Relaxed structures: I4/mmm BaO2(110) on P63mc CdS(10-10)

6 cells of BaO2(110) on 4 of CdS(10-10), with [001] along [0001]; the film is strained by +3.2% and −0.8% in the plane and −0.5% along its normal. The learned potential PET-MAD placed the film on the substrate, for up to three pairs of terminations. DFT then relaxed up to 6 Å on each side of the interface, with the rest of the substrate held and the rest of the film rigid, and the same atoms of each slab alone.

The interface (42 Ba, 48 Cd, 84 O and 48 S atoms), relaxed in r2SCAN+rVV10:
222
Lattice="0 6.7608 0 -16.597 0 0 0 0 51.2" pbc="T T F"
S -14.522 4.019 6.544
S -10.373 4.019 6.544
S -6.224 4.019 6.544
S -2.075 4.019 6.544
Cd -14.519 6.305 7.295
Cd -10.37 6.305 7.295
Cd -6.221 6.305 7.295
Cd -2.071 6.305 7.295
Cd -12.447 3.365 7.784
Cd -8.298 3.365 7.784
Cd -4.149 3.365 7.784
Cd 0 3.365 7.784
S -16.595 0.775 7.932
S -12.446 0.775 7.932
S -8.297 0.775 7.932
S -4.147 0.775 7.932
S -12.448 4.176 10.249
S -8.298 4.176 10.249
S -4.149 4.176 10.249
S 0 4.176 10.249
Cd -12.448 6.713 10.352
Cd -8.298 6.713 10.352
Cd -4.149 6.713 10.352
Cd 0 6.713 10.352
S -14.522 0.842 11.476
S -10.373 0.842 11.476
S -6.224 0.842 11.476
S -2.075 0.842 11.476
Cd -14.522 3.383 11.476
Cd -10.373 3.383 11.476
Cd -6.224 3.383 11.476
Cd -2.075 3.383 11.476
Cd -14.522 0.003 13.871
Cd -10.373 0.003 13.871
Cd -6.224 0.003 13.871
Cd -2.075 0.003 13.871
S -14.522 4.223 13.871
S -10.373 4.223 13.871
S -6.224 4.223 13.871
S -2.075 4.223 13.871
S -12.448 0.842 15.069
S -8.299 0.842 15.069
S -4.149 0.842 15.069
S 0 0.842 15.069
Cd -12.448 3.383 15.069
Cd -8.299 3.383 15.069
Cd -4.149 3.383 15.069
Cd 0 3.383 15.069
Cd -12.448 0.003 17.465
Cd -8.299 0.003 17.465
Cd -4.149 0.003 17.465
Cd 0 0.003 17.465
S -12.448 4.223 17.465
S -8.299 4.223 17.465
S -4.149 4.223 17.465
S 0 4.223 17.465
S -14.522 0.842 18.662
S -10.373 0.842 18.662
S -6.224 0.842 18.662
S -2.075 0.842 18.662
Cd -14.522 3.383 18.662
Cd -10.373 3.383 18.662
Cd -6.224 3.383 18.662
Cd -2.075 3.383 18.662
Cd -14.522 0.003 21.058
Cd -10.373 0.003 21.058
Cd -6.224 0.003 21.058
Cd -2.075 0.003 21.058
S -14.522 4.223 21.058
S -10.373 4.223 21.058
S -6.224 4.223 21.058
S -2.075 4.223 21.058
S -12.464 0.829 22.237
S -4.133 0.826 22.241
S 0 0.877 22.203
Cd -12.416 3.363 22.212
Cd -4.181 3.362 22.216
Cd 0 3.402 22.154
S -8.299 0.782 22.266
Cd -8.299 3.342 22.357
Cd -0.002 0.15 24.616
S -12.412 4.193 24.62
S -4.191 4.181 24.63
S -0.004 4.332 24.557
Cd -12.484 0.006 24.652
Cd -8.303 6.551 24.654
Cd -4.112 6.755 24.654
S -8.307 3.979 24.835
Cd -14.548 3.09 25.116
Cd -2.05 3.082 25.128
S -10.371 0.545 25.838
S -6.23 0.541 25.829
S -14.545 0.789 25.899
S -2.054 0.78 25.905
Cd -10.498 3.024 25.855
Cd -6.122 3.02 25.855
O -10.969 3.313 28.025
O -5.686 3.31 28.032
O -0.038 3.255 28.694
Ba -0.034 5.918 28.691
Ba -11.086 5.981 28.665
Ba -5.579 5.979 28.668
O -11.095 2.079 28.835
O -5.567 2.075 28.839
Ba -13.928 2.498 28.778
Ba -8.33 2.515 28.758
Ba -2.739 2.497 28.777
O -13.859 5.159 28.756
O -8.332 5.182 28.81
O -2.803 5.16 28.758
O -0.03 1.789 28.876
O -13.771 6.626 28.912
O -2.899 6.628 28.909
O -8.329 6.66 28.866
O -11.091 5.147 31.323
O -5.565 5.147 31.326
O -0.028 5.156 31.345
O -11.092 6.626 31.345
O -5.582 6.626 31.347
O -13.843 1.766 31.418
O -8.325 1.773 31.425
O -2.801 1.767 31.419
Ba -0.034 2.522 31.411
O -13.842 3.242 31.394
O -8.341 3.247 31.375
O -2.843 3.243 31.392
Ba -13.873 5.874 31.393
Ba -8.333 5.888 31.383
Ba -2.792 5.875 31.392
O -0.042 6.633 31.382
Ba -11.099 2.509 31.466
Ba -5.566 2.508 31.468
O -16.59 1.764 34.072
O -11.058 1.764 34.072
O -5.525 1.764 34.072
Ba -13.865 2.509 34.074
Ba -8.332 2.509 34.074
Ba -2.8 2.509 34.074
O -11.147 3.249 34.076
O -5.614 3.249 34.076
O -0.082 3.249 34.076
O -13.824 5.145 34.072
O -8.292 5.145 34.072
O -2.759 5.145 34.072
Ba -11.099 5.889 34.074
Ba -5.566 5.889 34.074
Ba -0.034 5.889 34.074
O -13.913 6.629 34.076
O -8.381 6.629 34.076
O -2.848 6.629 34.076
O -13.824 1.764 36.737
O -8.292 1.764 36.737
O -2.759 1.764 36.737
Ba -11.099 2.509 36.739
Ba -5.566 2.509 36.739
Ba -0.034 2.509 36.739
O -13.913 3.249 36.741
O -8.381 3.249 36.741
O -2.848 3.249 36.741
O -16.59 5.145 36.737
O -11.058 5.145 36.737
O -5.525 5.145 36.737
Ba -13.865 5.889 36.739
Ba -8.332 5.889 36.739
Ba -2.8 5.889 36.739
O -11.147 6.629 36.741
O -5.614 6.629 36.741
O -0.082 6.629 36.741
O -16.59 1.764 39.403
O -11.058 1.764 39.403
O -5.525 1.764 39.403
Ba -13.865 2.509 39.405
Ba -8.332 2.509 39.405
Ba -2.8 2.509 39.405
O -11.147 3.249 39.407
O -5.614 3.249 39.407
O -0.082 3.249 39.407
O -13.824 5.145 39.403
O -8.292 5.145 39.403
O -2.759 5.145 39.403
Ba -11.099 5.889 39.405
Ba -5.566 5.889 39.405
Ba -0.034 5.889 39.405
O -13.913 6.629 39.407
O -8.381 6.629 39.407
O -2.848 6.629 39.407
O -13.869 1.765 42.094
O -8.336 1.765 42.094
O -2.804 1.765 42.094
Ba -11.103 2.503 42.072
Ba -5.571 2.503 42.072
Ba -0.038 2.503 42.072
O -13.875 3.246 42.096
O -8.343 3.246 42.096
O -2.81 3.246 42.096
O -11.102 5.145 42.094
O -5.57 5.145 42.094
O -0.038 5.145 42.094
Ba -13.869 5.884 42.072
Ba -8.337 5.884 42.072
Ba -2.804 5.884 42.072
O -11.109 6.627 42.096
O -5.577 6.627 42.096
O -0.044 6.627 42.096
O -11.108 1.762 44.677
O -5.575 1.762 44.677
O -0.043 1.762 44.677
Ba -13.873 2.501 44.681
Ba -8.341 2.501 44.681
Ba -2.808 2.501 44.681
O -11.113 3.242 44.676
O -5.581 3.242 44.676
O -0.049 3.242 44.676
O -13.874 5.142 44.677
O -8.341 5.142 44.677
O -2.809 5.142 44.677
Ba -11.107 5.881 44.681
Ba -5.575 5.881 44.681
Ba -0.042 5.881 44.681
O -13.88 6.622 44.676
O -8.347 6.622 44.676
O -2.815 6.622 44.676

The strained slab of I4/mmm BaO2(110) alone (42 Ba and 84 O atoms), relaxed in r2SCAN+rVV10:
126
Lattice="0 6.7608 0 -16.597 0 0 0 0 30.24" pbc="T T F"
O -11.101 1.767 7.175
O -5.575 1.767 7.175
O -0.036 1.767 7.175
Ba -13.867 2.508 7.188
Ba -8.335 2.507 7.188
Ba -2.802 2.508 7.188
O -11.103 3.249 7.174
O -5.565 3.249 7.174
O -0.039 3.25 7.174
O -13.871 5.148 7.175
O -8.336 5.147 7.176
O -2.806 5.148 7.175
Ba -11.099 5.888 7.188
Ba -5.566 5.888 7.188
Ba -0.034 5.888 7.188
O -13.867 6.63 7.174
O -8.338 6.629 7.174
O -2.803 6.63 7.174
O -13.859 1.771 9.782
O -8.328 1.771 9.783
O -2.796 1.771 9.782
Ba -11.099 2.509 9.783
Ba -5.566 2.509 9.782
Ba -0.034 2.509 9.783
O -13.873 3.248 9.781
O -8.339 3.247 9.78
O -2.807 3.248 9.781
O -11.093 5.151 9.782
O -5.562 5.151 9.783
O -0.029 5.151 9.782
Ba -13.864 5.89 9.782
Ba -8.332 5.89 9.782
Ba -2.799 5.89 9.783
O -11.106 6.628 9.781
O -5.573 6.628 9.78
O -0.041 6.628 9.781
O -16.586 1.767 12.455
O -11.054 1.767 12.455
O -5.521 1.767 12.455
Ba -13.861 2.511 12.457
Ba -8.328 2.511 12.457
Ba -2.796 2.511 12.457
O -11.143 3.251 12.459
O -5.61 3.251 12.459
O -0.078 3.251 12.459
O -13.82 5.147 12.455
O -8.288 5.147 12.455
O -2.755 5.147 12.455
Ba -11.095 5.892 12.457
Ba -5.562 5.892 12.457
Ba -0.03 5.892 12.457
O -13.909 6.632 12.459
O -8.377 6.632 12.459
O -2.844 6.632 12.459
O -13.82 1.767 15.12
O -8.288 1.767 15.12
O -2.755 1.767 15.12
Ba -11.095 2.511 15.122
Ba -5.562 2.511 15.122
Ba -0.03 2.511 15.122
O -13.909 3.251 15.124
O -8.377 3.251 15.124
O -2.844 3.251 15.124
O -16.586 5.147 15.12
O -11.054 5.147 15.12
O -5.521 5.147 15.12
Ba -13.861 5.892 15.122
Ba -8.328 5.892 15.122
Ba -2.796 5.892 15.122
O -11.143 6.632 15.124
O -5.61 6.632 15.124
O -0.078 6.632 15.124
O -16.586 1.767 17.786
O -11.054 1.767 17.786
O -5.521 1.767 17.786
Ba -13.861 2.511 17.788
Ba -8.328 2.511 17.788
Ba -2.796 2.511 17.788
O -11.143 3.251 17.79
O -5.61 3.251 17.79
O -0.078 3.251 17.79
O -13.82 5.147 17.786
O -8.288 5.147 17.786
O -2.755 5.147 17.786
Ba -11.095 5.892 17.788
Ba -5.562 5.892 17.788
Ba -0.03 5.892 17.788
O -13.909 6.632 17.79
O -8.377 6.632 17.79
O -2.844 6.632 17.79
O -13.865 1.767 20.477
O -8.332 1.767 20.477
O -2.8 1.767 20.477
Ba -11.099 2.506 20.455
Ba -5.567 2.506 20.455
Ba -0.034 2.506 20.455
O -13.871 3.249 20.48
O -8.339 3.249 20.48
O -2.806 3.249 20.48
O -11.098 5.147 20.477
O -5.566 5.147 20.477
O -0.034 5.147 20.477
Ba -13.865 5.886 20.455
Ba -8.333 5.886 20.455
Ba -2.8 5.886 20.455
O -11.105 6.629 20.48
O -5.572 6.629 20.48
O -0.04 6.629 20.48
O -11.104 1.765 23.06
O -5.571 1.765 23.06
O -0.039 1.765 23.06
Ba -13.869 2.503 23.064
Ba -8.337 2.503 23.064
Ba -2.804 2.503 23.064
O -11.109 3.244 23.059
O -5.577 3.244 23.059
O -0.045 3.244 23.059
O -13.87 5.145 23.06
O -8.338 5.145 23.06
O -2.805 5.145 23.06
Ba -11.103 5.884 23.064
Ba -5.571 5.884 23.064
Ba -0.038 5.884 23.064
O -13.876 6.625 23.059
O -8.343 6.625 23.059
O -2.811 6.625 23.059
